Relaxed structures: Fm-3m VH2(110) on Im-3 IrP3(110)

4 cells of VH2(110) on 1 of IrP3(110), with [1-11] along [1-1-1]; the film is strained by −4.1% and −4.1% in the plane and +2.8% along its normal. The learned potential PET-MAD placed the film on the substrate, for up to three pairs of terminations. DFT then relaxed up to 6 Å on each side of the interface, with the rest of the substrate held and the rest of the film rigid, and the same atoms of each slab alone.

The interface (56 H, 16 Ir, 48 P and 28 V atoms), relaxed in r2SCAN+rVV10:
148
Lattice="6.9451 0 0 -2.315 6.5479 0 0 0 46.08" pbc="T T F"
Ir 3.526 0.059 6.626
P 2.428 1.898 7.165
P 4.025 3.401 7.239
P 0.107 4.897 7.557
P 4.697 0.246 8.442
P 5.781 2.177 8.434
P -1.263 5.834 9.095
Ir 1.156 1.664 9.152
P 1.376 3.976 9.23
Ir 3.528 4.891 9.192
P 3.256 1.212 10.048
P 4.554 3.036 10.1
P 0.049 4.879 10.789
P 0.033 1.418 11.218
P 3.316 6.042 11.219
Ir 3.473 0 12.029
Ir -1.157 3.274 12.029
P 1.318 0.499 12.818
P 4.599 5.139 12.818
P 4.599 1.659 13.25
P 0.031 3.523 14.038
P 1.318 5.344 14.038
P 3.312 2.569 14.827
P 5.949 0.705 14.902
Ir 1.157 1.637 14.864
Ir 3.473 4.911 14.864
P -1.318 4.478 15.691
P -0.031 6.298 15.691
P 4.661 1.615 16.479
P 0.997 2.775 16.911
P 2.346 4.683 16.911
Ir 3.473 0 17.7
Ir -1.157 3.274 17.7
P 2.284 1.865 18.488
P 3.633 3.773 18.488
P -0.031 4.933 18.92
P 4.661 0.249 19.709
P 5.949 2.07 19.709
Ir 1.157 1.637 20.535
Ir 3.473 4.911 20.535
P -1.318 5.843 20.497
P 1.318 3.979 20.573
P 3.312 1.204 21.361
P 4.599 3.025 21.361
P 0.031 4.889 22.15
P 0.031 1.409 22.582
P 3.312 6.049 22.582
Ir -1.154 3.271 23.37
Ir 1.161 6.542 23.374
P 1.32 0.485 24.156
P 4.603 5.136 24.159
P 4.575 1.671 24.613
P 0.057 3.504 25.364
P 1.361 5.327 25.381
Ir 1.146 1.617 26.219
P 3.28 2.605 26.194
Ir 3.511 4.93 26.213
P 5.906 0.727 26.272
P -1.261 4.447 27.014
P 0.009 6.256 27.016
P 4.527 1.667 27.881
P 0.905 2.527 28.276
P 2.752 4.989 28.442
Ir -1.043 3.251 28.979
V 1.057 6.403 29.165
H 2.438 1.559 30.025
H 5.005 4.612 30.046
V 1.806 3.476 30.106
H -1.021 6.521 30.059
H 5.967 1.508 30.233
H 3.561 3.311 30.188
V 4.025 6.126 30.205
V 4.17 1.698 30.348
H 4.651 0.011 30.405
H 0.011 3.588 30.424
H 1.006 5.04 30.42
V 1.771 0.788 31.63
H 1.296 2.495 31.63
H 0.033 0.683 31.666
V -0.473 2.396 31.742
V 4.181 4.161 31.678
H 3.528 0.901 31.816
H 4.729 2.461 31.844
H -0.989 4.101 31.835
H 2.384 4.101 31.771
H -0.019 5.645 31.789
H 3.512 5.765 31.821
V 1.744 5.768 31.868
H 1.263 0.047 33.248
H 2.326 1.575 33.237
V 1.793 3.252 33.231
V 4.096 1.642 33.303
H 5.877 1.66 33.291
H 0.034 3.217 33.283
H 3.561 3.332 33.254
V -0.525 4.905 33.333
H 1.231 4.913 33.329
H 4.668 4.863 33.28
H 2.367 6.529 33.342
V 4.129 6.541 33.294
H 0.034 0.782 34.812
V 1.793 0.815 34.812
H 3.554 0.848 34.812
H 4.664 2.419 34.812
V -0.522 2.452 34.812
H 1.238 2.485 34.812
H -1.077 4.122 34.812
H 2.349 4.056 34.812
V 4.108 4.089 34.812
H 0.034 5.693 34.812
V 1.793 5.726 34.812
H 3.554 5.759 34.812
H 1.249 0.043 36.349
H 2.339 1.585 36.347
V 4.108 1.634 36.296
H 5.879 1.68 36.349
H 0.025 3.222 36.347
V 1.793 3.271 36.296
H 3.564 3.317 36.349
V -0.522 4.908 36.296
H 4.654 4.859 36.347
H 1.249 4.954 36.349
H 2.34 6.496 36.347
V 4.108 6.545 36.296
H 0.055 0.81 37.791
H 3.53 0.815 37.788
H 4.685 2.447 37.791
H 1.215 2.452 37.788
H -1.099 4.089 37.788
H 2.37 4.084 37.791
H 0.055 5.721 37.791
H 3.53 5.726 37.788
V 1.793 0.814 37.937
V -0.522 2.45 37.937
V 4.108 4.088 37.937
V 1.793 5.725 37.937
V 4.101 1.629 39.15
V 1.785 3.266 39.15
V -0.53 4.903 39.15
V 4.101 6.54 39.15
H 1.229 0.017 39.52
H 2.349 1.602 39.526
H 5.859 1.654 39.52
H 0.034 3.239 39.526
H 3.544 3.291 39.52
H 1.229 4.928 39.52
H 4.664 4.876 39.526
H 2.349 6.513 39.526

The strained slab of Fm-3m VH2(110) alone (56 H and 28 V atoms), relaxed in r2SCAN+rVV10:
84
Lattice="6.9451 0 0 -2.315 6.5479 0 0 0 23.04" pbc="T T F"
H 2.347 1.565 6.742
H 5.852 1.611 6.747
H 0.032 3.202 6.742
H 3.537 3.248 6.747
H 4.662 4.839 6.742
H 1.222 4.885 6.747
H -1.093 6.521 6.747
H 2.347 6.476 6.742
V 4.102 1.585 7.14
V 1.787 3.222 7.14
V -0.528 4.859 7.14
V 4.102 6.496 7.14
V 1.825 0.743 8.373
V -0.49 2.38 8.373
V 4.14 4.017 8.373
V 1.825 5.654 8.373
H 0.074 0.728 8.518
H 3.57 0.76 8.521
H 1.255 2.397 8.521
H 4.704 2.365 8.518
H -1.06 4.034 8.521
H 2.389 4.002 8.518
H 0.074 5.639 8.518
H 3.57 5.671 8.521
H 2.363 1.502 9.972
V 4.138 1.564 10.021
H 5.919 1.621 9.972
H 0.048 3.139 9.972
V 1.823 3.201 10.021
H 3.604 3.258 9.972
V -0.492 4.838 10.021
H 4.678 4.776 9.972
H 1.289 4.895 9.972
H 2.363 6.413 9.972
H -1.026 6.532 9.972
V 4.138 6.475 10.021
H 0.063 0.712 11.534
V 1.823 0.745 11.534
H 3.583 0.778 11.534
H 4.694 2.349 11.534
V -0.493 2.382 11.534
H 1.268 2.415 11.534
H 2.378 3.986 11.534
V 4.138 4.019 11.534
H -1.047 4.052 11.534
H 0.063 5.623 11.534
V 1.823 5.656 11.534
H 3.583 5.689 11.534
V 4.138 1.565 13.018
V 1.822 3.201 13.018
V -0.493 4.838 13.018
V 4.138 6.475 13.018
H 2.369 1.515 13.069
H 5.909 1.61 13.071
H 0.054 3.152 13.069
H 3.593 3.247 13.071
H 4.684 4.789 13.069
H 1.278 4.884 13.071
H 2.369 6.426 13.069
H -1.036 6.521 13.071
H 0.085 0.74 14.513
H 3.56 0.745 14.509
H 1.245 2.382 14.509
H 4.715 2.377 14.513
H -1.07 4.019 14.509
H 2.4 4.014 14.513
H 0.085 5.651 14.513
H 3.56 5.656 14.509
V 1.822 0.744 14.658
V -0.493 2.381 14.658
V 4.137 4.018 14.658
V 1.822 5.655 14.658
V 4.13 1.56 15.872
V 1.815 3.196 15.872
V -0.5 4.833 15.872
V 4.13 6.47 15.872
H 2.379 1.533 16.248
H 5.888 1.584 16.242
H 0.064 3.17 16.248
H 3.573 3.221 16.242
H 4.694 4.807 16.248
H 1.258 4.858 16.242
H 2.379 6.444 16.248
H -1.057 6.495 16.242
